Relaxed point defects in CdAl2S4 (I-42m)

Each is one defect in a periodic cell, named by the atoms that it adds and removes. Nearby atoms may have rearranged, and its site needn't be the most stable one. Unless it was free, the lattice is the bulk crystal's, which may come from another functional.

Cl in place of one S atom (Al16Cd8ClS31, charge -1), relaxed in r2SCAN+rVV10:
56
Lattice="-10.3755 0 0 0 -10.3755 0 -5.1877 -5.1877 11.4813" pbc="T T T"
Cd -0.063 -5.225 0.015
Cd -5.158 -5.201 0.069
S -6.737 -6.63 1.444
Cl -8.866 -9.232 1.474
S -1.434 -6.65 1.519
S -9.034 -3.776 1.527
S -6.519 -1.526 1.459
S -1.479 -1.425 1.504
S -3.838 -8.958 1.551
S -3.709 -3.953 1.682
Al -7.727 -10.569 2.811
Al -5.351 -7.826 2.814
Al -7.811 -5.184 2.829
Al -5.129 -2.668 2.847
Al -2.622 -10.366 2.874
Al -10.453 -2.606 2.856
Al -2.611 -5.459 3.136
Al -11.075 -7.228 3.58
S -9.197 -11.592 4.14
S -6.452 -9.296 4.131
S -4.054 -11.567 4.167
S -11.542 -9.407 4.223
S -4.427 -6.415 4.233
S -11.577 -3.951 4.237
S -6.426 -3.963 4.156
S -9.103 -6.321 4.256
Cd -2.502 -7.498 5.524
Cd -12.946 -12.869 5.722
Cd -7.786 -12.942 5.728
Cd -7.719 -7.795 5.713
S -3.862 -9.065 7.212
S -11.524 -11.529 7.305
S -6.354 -11.521 7.263
S -9.163 -9.141 7.295
S -6.35 -6.348 7.289
S -9.168 -3.957 7.312
S -3.951 -3.955 7.298
S -11.527 -6.323 7.401
Al -10.35 -12.924 8.641
Al -5.148 -12.915 8.59
Al -12.931 -10.293 8.586
Al -7.755 -10.335 8.603
Al -5.11 -7.767 8.559
Al -7.755 -5.159 8.608
Al -10.34 -7.748 8.656
Al -12.933 -5.132 8.658
S -6.577 -14.09 9.922
S -14.136 -11.71 9.902
S -8.924 -11.742 9.946
S -6.535 -8.932 9.891
S -14.112 -6.589 9.948
S -11.775 -14.076 9.983
S -11.729 -8.956 9.974
S -8.892 -6.578 9.965
Cd -5.328 -5.315 11.371
Cd -10.363 -5.182 11.449
